Relaxed structures from a DFT study of an N vacancy near the interface of SiO2 on the polar faces of GaN

They can include metastable forms and reference structures, such as a clean host or a free molecule. Learned potentials proposed many of the starting structures, and made any amorphous part.

A periodic cell (Ga158H12N149O146Si66, charge +2, net moment 1 μB), relaxed in HSE06:
531
Lattice="11.0371 11.4701 0 -11.9201 11.4701 0 0.483 -0.349 25.1699" pbc="T T T"
N -9.175 8.86 0.446
N 2.303 8.862 0.443
N -3.022 7.213 0.511
N -3.458 18.696 0.504
N -6.887 11.123 0.617
N 4.593 11.128 0.611
N -2.1 4.195 0.706
N 3.213 5.748 0.722
N 0.115 6.492 0.722
N -6.069 8.02 0.695
N 5.411 8.03 0.691
N -2.527 15.658 0.71
N 5.804 16.361 0.749
N 2.781 17.214 0.721
N -0.322 17.962 0.723
N -0.769 9.572 0.831
N -5.675 16.363 0.791
N -1.212 21.047 0.831
N -1.168 1.202 0.911
N 1.006 3.48 0.855
N -3.758 10.356 0.859
N 7.719 10.366 0.856
N -10.033 11.941 0.856
N 1.448 11.941 0.853
N -1.607 12.666 0.912
N -4.718 13.396 0.907
N 6.753 13.409 0.905
N 0.571 14.947 0.856
N -7.823 14.197 0.976
N 3.668 14.202 0.969
Ga -7.407 9.353 1.219
Ga 4.066 9.369 1.212
Ga -3.885 16.922 1.2
Ga -1.657 19.221 1.248
Ga -3.47 5.443 1.262
Ga 4.976 6.236 1.333
Ga 1.868 7.083 1.26
Ga -1.231 7.745 1.251
Ga -4.282 8.548 1.323
Ga 7.2 8.566 1.317
Ga -10.449 10.098 1.313
Ga 1.026 10.102 1.314
Ga 1.443 18.544 1.262
Ga -2.505 2.445 1.436
Ga 2.751 4.008 1.433
Ga -0.363 4.752 1.36
Ga -5.163 11.577 1.385
Ga 6.314 11.599 1.385
Ga -8.209 12.35 1.353
Ga 3.275 12.367 1.35
Ga -2.936 13.906 1.435
Ga 2.325 15.476 1.435
Ga -0.784 16.222 1.362
Ga 4.555 17.681 1.371
Ga 0.558 1.713 1.497
Ga -2.023 10.895 1.492
Ga 9.454 10.905 1.491
Ga 0.124 13.181 1.496
Ga -6.051 14.633 1.489
Ga 5.436 14.669 1.525
N -1.233 7.784 3.244
N -7.391 9.326 3.224
N 4.088 9.326 3.222
N -3.84 16.983 3.249
N -1.672 19.255 3.246
N -0.336 4.733 3.32
N -3.424 5.504 3.255
N 4.972 6.278 3.317
N 1.896 7.056 3.252
N -4.294 8.542 3.28
N 7.186 8.543 3.279
N -10.459 10.078 3.28
N 1.019 10.078 3.28
N 6.307 11.599 3.348
N -8.244 12.37 3.339
N 3.232 12.37 3.333
N -0.775 16.203 3.325
N 4.54 17.735 3.314
N 1.453 18.525 3.25
N 0.58 1.687 3.42
N 2.763 3.989 3.373
N -2.064 10.853 3.419
N 9.415 10.854 3.418
N -5.173 11.598 3.351
N 0.138 13.155 3.419
N -2.972 13.917 3.393
N 8.506 13.917 3.39
N 5.422 14.67 3.44
N 2.322 15.457 3.369
N -6.057 14.664 3.451
Ga -5.602 16.477 3.676
Ga 3.194 5.779 3.937
Ga 0.108 6.531 3.896
Ga -2.977 7.266 3.934
Ga -6.069 8.054 3.921
Ga 5.413 8.08 3.91
Ga -9.133 8.823 3.928
Ga 2.341 8.829 3.926
Ga -0.739 9.546 3.943
Ga -2.533 15.709 3.949
Ga 2.773 17.249 3.946
Ga -0.318 18.003 3.898
Ga -3.409 18.758 3.923
Ga -1.179 21.025 3.939
Ga -1.197 1.181 4.02
Ga 0.984 3.482 3.994
Ga -2.112 4.25 3.959
Ga -5.167 5.006 3.977
Ga -3.843 10.313 3.964
Ga 7.634 10.333 3.966
Ga -6.94 11.08 3.958
Ga 4.54 11.095 3.954
Ga -10.019 11.852 3.959
Ga 1.468 11.854 3.961
Ga -1.627 12.64 4.02
Ga -4.719 13.362 3.996
Ga 6.745 13.382 4.007
Ga -7.861 14.153 3.989
Ga 3.64 14.159 3.999
Ga 0.562 14.948 3.991
N 0.997 3.467 5.926
N -2.111 4.248 5.91
N 3.233 5.757 5.891
N 0.123 6.522 5.872
N -2.976 7.278 5.897
N 5.429 8.05 5.892
N -6.058 8.053 5.894
N -9.135 8.832 5.892
N 2.35 8.828 5.892
N -0.732 9.558 5.897
N -3.842 10.321 5.921
N 7.63 10.322 5.924
N -6.937 11.094 5.925
N 4.545 11.095 5.92
N -10.036 11.854 5.914
N 1.45 11.852 5.916
N -4.743 13.386 5.937
N 6.728 13.389 5.942
N -7.854 14.17 5.945
N 3.631 14.167 5.949
N 0.55 14.932 5.923
N -2.569 15.714 5.907
N 5.859 16.476 5.924
N 2.781 17.236 5.892
N -0.325 17.995 5.875
N -3.432 18.749 5.894
N -1.18 21.033 5.895
N -1.639 12.637 5.968
N 9.84 12.637 5.967
Ga -0.342 4.732 6.53
Ga 1.873 7.055 6.506
Ga -1.217 7.794 6.536
Ga -2.063 10.816 6.544
Ga 9.41 10.828 6.545
Ga -2.973 13.912 6.547
Ga 8.491 13.928 6.535
Ga -0.748 16.205 6.532
Ga 1.466 18.511 6.504
Ga -1.629 19.28 6.54
Ga 0.584 1.675 6.567
Ga 2.729 3.993 6.57
Ga -3.431 5.51 6.59
Ga 4.846 6.407 6.646
Ga -4.294 8.54 6.568
Ga 7.187 8.566 6.585
Ga -7.372 9.304 6.574
Ga 4.093 9.345 6.579
Ga 1.008 10.087 6.576
Ga -5.166 11.562 6.572
Ga 6.312 11.608 6.567
Ga -8.292 12.333 6.56
Ga 3.204 12.372 6.555
Ga 0.154 13.141 6.566
Ga -6.113 14.495 6.62
Ga 5.413 14.692 6.552
Ga 2.31 15.468 6.555
Ga 4.539 17.743 6.57
Ga 0.569 21.551 6.576
Ga -3.707 17.032 6.657
N 1.928 7.042 8.428
N 1.479 18.515 8.429
N 0.605 1.667 8.519
N 2.711 4.009 8.499
N -0.341 4.714 8.47
N 4.986 6.271 8.54
N -1.219 7.797 8.486
N -4.286 8.556 8.529
N 7.193 8.555 8.537
N -7.356 9.315 8.544
N 4.125 9.31 8.544
N 1.014 10.089 8.549
N -2.047 10.807 8.49
N 9.431 10.807 8.491
N -5.161 11.61 8.519
N 6.318 11.606 8.52
N -8.281 12.372 8.503
N 3.198 12.369 8.503
N 0.163 13.136 8.518
N -3.003 13.921 8.463
N 8.476 13.923 8.46
N -6.08 14.701 8.501
N 5.397 14.699 8.497
N 2.269 15.48 8.492
N -0.789 16.183 8.467
N 4.541 17.742 8.53
N -1.666 19.265 8.486
N 0.569 21.561 8.548
N -3.451 5.509 8.55
N -3.897 16.977 8.555
Ga 0.148 6.518 9.002
Ga -1.647 12.632 9.015
Ga 9.821 12.643 9.011
Ga -0.285 17.989 9.003
Ga -2.115 4.22 9.126
Ga 2.328 8.796 9.148
Ga -6.938 11.126 9.13
Ga 4.542 11.137 9.13
Ga -4.742 13.401 9.15
Ga 6.717 13.421 9.127
Ga -7.899 14.19 9.08
Ga 3.605 14.198 9.06
Ga -2.537 15.672 9.145
Ga 1.888 20.264 9.143
Ga 0.957 3.455 9.195
Ga 3.186 5.764 9.196
Ga -2.972 7.281 9.197
Ga -6.021 8.022 9.206
Ga 5.462 8.048 9.23
Ga -0.733 9.539 9.21
Ga -3.804 10.332 9.167
Ga 7.672 10.352 9.17
Ga -10.023 11.862 9.236
Ga 1.465 11.864 9.232
Ga 0.534 14.925 9.19
Ga 5.817 16.454 9.238
Ga 2.769 17.241 9.176
Ga -3.409 18.775 9.219
Ga -1.176 21.016 9.214
Ga -5.662 16.452 9.256
N 0.221 6.52 10.862
N -1.692 12.654 10.885
N 9.789 12.652 10.883
N -7.934 14.228 10.95
N 3.54 14.229 10.94
N -0.227 17.989 10.863
N -2.126 4.206 11.06
N 3.224 5.764 11.103
N 2.372 8.799 11.089
N -3.74 10.369 11.108
N 7.739 10.368 11.111
N -6.948 11.15 11.105
N 4.529 11.151 11.105
N -4.8 13.428 11.079
N 6.678 13.427 11.071
N -2.571 15.677 11.066
N 2.779 17.236 11.096
N 1.928 20.271 11.086
N 0.891 3.428 11.209
N -2.974 7.271 11.168
N -5.998 8.052 11.218
N 5.478 8.054 11.226
N -0.691 9.485 11.245
N 0.446 14.898 11.204
N -5.708 16.424 11.243
N 5.77 16.425 11.246
N -3.417 18.74 11.175
N -1.134 20.954 11.247
N -9.992 11.878 11.28
N 1.486 11.877 11.28
Ga -7.354 9.337 11.474
Ga 4.12 9.348 11.487
Ga -0.384 4.845 11.605
Ga -0.818 16.314 11.609
Ga 0.425 1.568 11.71
Ga -1.136 7.592 11.671
Ga -1.943 10.907 11.675
Ga 9.536 10.911 11.676
Ga -5.123 11.624 11.699
Ga 6.355 11.635 11.698
Ga -8.175 12.514 11.745
Ga 3.304 12.524 11.741
Ga -0.012 13.039 11.707
Ga -2.998 13.882 11.666
Ga 8.476 13.886 11.654
Ga -6.206 14.584 11.739
Ga 5.272 14.59 11.721
Ga -1.572 19.063 11.68
Ga 2.706 3.995 11.794
Ga -3.465 5.45 11.766
Ga 1.885 7.002 11.785
Ga 2.27 15.468 11.784
Ga -3.903 16.921 11.775
Ga 1.449 18.47 11.779
Ga -4.213 8.618 11.882
Ga 7.267 8.627 11.891
Ga 1.091 10.036 11.924
Ga 0.653 21.503 11.924
Ga 4.906 6.269 11.967
Ga 4.468 17.736 11.957
O -0.862 6.053 13.045
O -1.311 17.52 13.046
O -0.955 11.815 13.167
O 10.527 11.817 13.167
O -7.045 13.527 13.203
O 4.431 13.522 13.197
H 2.732 3.931 13.32
H 1.671 6.926 13.297
H 2.273 15.396 13.312
H 1.21 18.411 13.289
O -5.273 11.321 13.437
O 6.198 11.3 13.43
O -2.974 13.465 13.421
O 8.502 13.46 13.411
O -3.294 5.306 13.551
O -3.741 16.772 13.557
O 7.398 8.944 13.676
O -4.083 8.954 13.667
O -9.994 9.777 13.662
O 1.488 9.767 13.659
O 4.79 6.375 13.783
O 4.344 17.855 13.776
Si -1.879 5.58 14.242
Si -2.089 12.405 14.245
Si 9.386 12.407 14.24
Si -2.324 17.048 14.248
Si -4.403 10.369 14.395
Si 7.074 10.365 14.396
O -2.97 11.123 14.717
O 8.507 11.122 14.71
Si -6.969 13.895 14.816
Si 4.508 13.894 14.807
O -1.328 4.249 14.943
O 3.154 8.063 14.908
O -5.866 15.1 14.879
O 5.611 15.099 14.875
O 2.706 19.536 14.908
Si -9.093 9.489 14.953
Si 2.387 9.485 14.953
O -7.923 10.623 14.971
O 3.555 10.619 14.971
O -1.776 15.718 14.95
Si 3.926 6.662 15.122
Si 3.483 18.135 15.116
O 2.815 5.475 15.31
O -1.862 6.821 15.276
O -8.42 14.382 15.325
O 3.058 14.381 15.321
O 2.373 16.947 15.302
O -2.306 18.293 15.276
O -0.896 1.685 15.451
O -1.333 13.153 15.454
O 0.977 3.499 15.682
O -5.364 10.255 15.704
O 6.115 10.254 15.706
O -6.503 12.665 15.733
O 4.974 12.663 15.727
O 0.535 14.973 15.675
Si -0.589 3.207 15.929
Si 2.485 4.019 15.932
Si -1.028 14.676 15.931
Si 2.045 15.492 15.924
O -4.107 5.828 16.028
Si -6.736 11.076 15.982
Si 4.742 11.076 15.981
O -4.548 17.298 16.032
Si -5.145 15.774 16.171
Si 6.331 15.775 16.166
O 1.527 9.556 16.302
O 1.086 21.036 16.303
Si -2.963 6.931 16.442
Si -3.404 18.403 16.446
O -6.697 6.77 16.526
O 4.784 6.767 16.531
O -3.291 8.507 16.666
O 8.188 8.508 16.67
O -4.02 14.756 16.707
O 7.457 14.757 16.703
O -0.981 9.851 16.856
O -1.422 21.323 16.857
O -6.299 15.903 17.303
O 5.178 15.905 17.297
O -1.137 3.348 17.461
O 2.62 4.116 17.513
Si -2.456 9.634 17.495
Si 0.49 9.576 17.511
Si 9.024 9.636 17.498
O -7.228 10.804 17.495
O 4.25 10.802 17.493
O -1.575 14.816 17.463
O 2.175 15.589 17.506
Si 0.049 21.051 17.512
O -3.363 10.959 17.685
O 8.116 10.96 17.686
Si 4.826 17.396 17.848
Si 5.269 5.924 17.853
O -2.367 6.452 17.865
O -2.806 17.921 17.866
Si -2.663 3.195 18.044
Si -3.101 14.662 18.047
O 0.532 8.152 18.303
O 0.091 19.627 18.302
O -10.58 10.785 18.534
O 0.9 10.78 18.532
O -4.879 6.418 18.679
O 6.602 6.415 18.683
O -3.343 13.278 18.821
O 8.133 13.28 18.818
Si 2.749 4.858 18.922
O 4.063 5.813 18.914
Si 2.306 16.329 18.915
O 3.619 17.284 18.908
O -2.094 9.189 19.015
O 9.387 9.192 19.017
Si -7.028 11.279 19.029
Si 4.448 11.278 19.027
Si -3.901 11.775 18.993
Si 7.576 11.778 18.992
O -3.127 4.35 19.09
Si -3.348 5.956 19.058
O -3.563 15.818 19.094
Si -3.787 17.425 19.059
O 1.461 5.788 19.218
O -5.488 11.727 19.158
O 5.989 11.726 19.156
O 1.018 17.26 19.213
O -7.912 12.614 19.296
O 3.562 12.611 19.292
Si 0.991 7.288 19.596
Si 0.552 18.76 19.593
O 2.47 15.112 19.943
O 2.918 3.643 19.952
O -7.442 10.032 20.007
O 4.036 10.03 20.004
Si -10.72 11.322 20.061
Si 0.757 11.321 20.057
O 2.265 8.035 20.249
O 1.826 19.505 20.247
O 1.655 1.39 20.281
O -3.314 11.08 20.34
O 8.164 11.082 20.339
O 1.208 12.86 20.274
Si -8.787 13.558 20.286
Si 2.687 13.558 20.28
Si -2.039 10.097 20.361
Si 9.44 10.102 20.362
O -2.881 6.61 20.451
O -0.772 11.084 20.499
O 10.707 11.089 20.502
O -3.321 18.081 20.451
O -0.689 18.602 20.647
O -0.25 7.131 20.651
Si -8.603 9.365 20.933
Si 2.874 9.365 20.932
O -9.785 10.458 21.049
O 1.694 10.46 21.048
Si -1.715 7.358 21.287
Si -2.153 18.832 21.281
O -2.008 8.942 21.476
O -2.448 20.414 21.476
O -7.966 13.662 21.676
O 3.505 13.662 21.67
O -6.559 11.522 22.346
O 4.913 11.524 22.341
O -8.232 8.929 22.464
O 3.244 8.928 22.465
O -1.827 6.757 22.817
Si -7.092 12.951 22.808
Si 4.384 12.958 22.803
O -2.271 18.228 22.812
O -5.752 8.963 23.423
O 5.729 8.972 23.419
O 4.932 4.495 23.524
O 1.13 7.651 23.527
O 4.491 15.971 23.501
O 0.692 19.12 23.527
O -1.696 2.238 23.628
O -3.111 4.426 23.65
O -0.415 4.597 23.554
O 2.332 5.049 23.568
O -5.886 13.72 23.59
O -2.137 13.702 23.63
O 5.589 13.724 23.58
O -0.861 16.075 23.551
O 1.893 16.51 23.573
O -4.509 6.566 23.661
O 6.975 6.57 23.664
O -3.554 15.892 23.689
O 1.125 1.188 23.753
O 4.279 6.923 23.816
O -3.169 8.635 23.843
O 8.308 8.648 23.84
Si 2.294 8.707 23.774
O -1.571 10.648 23.849
Ga -5.874 10.7 23.779
Ga 5.605 10.715 23.776
O 9.912 10.655 23.85
O -4.132 11.228 23.843
O 7.348 11.235 23.831
O 0.68 12.66 23.752
O 3.826 18.395 23.819
Si 1.862 20.17 23.778
Ga 0.764 5.903 23.922
Si -2.953 7.049 23.936
O -9.819 10.199 23.887
O 1.651 10.203 23.883
Ga 0.334 17.371 23.922
Si -3.391 18.537 23.928
O -8.215 12.505 23.962
O 3.259 12.508 23.955
Ga -5.315 15.473 23.953
Ga 6.164 15.483 23.959
Ga -0.622 0.899 24.099
Si -1.686 3.776 24.05
Si 3.776 5.397 24.089
Si -5.743 7.561 24.093
Si 5.74 7.571 24.084
Ga -1.063 12.358 24.098
Si -2.115 15.238 24.052
Si 3.341 16.862 24.092
Si -3.035 10.164 24.258
Si 8.445 10.179 24.255
Si -9.602 11.748 24.264
Si 1.877 11.752 24.262
H 1.497 3.074 25.003
H -0.342 9.345 24.986
H 1.065 14.544 25.004
H -0.784 20.822 24.986
H -4.259 13.001 25.052
H 7.207 13.026 25.051
H -7.272 13.858 25.13
H 4.236 13.871 25.125
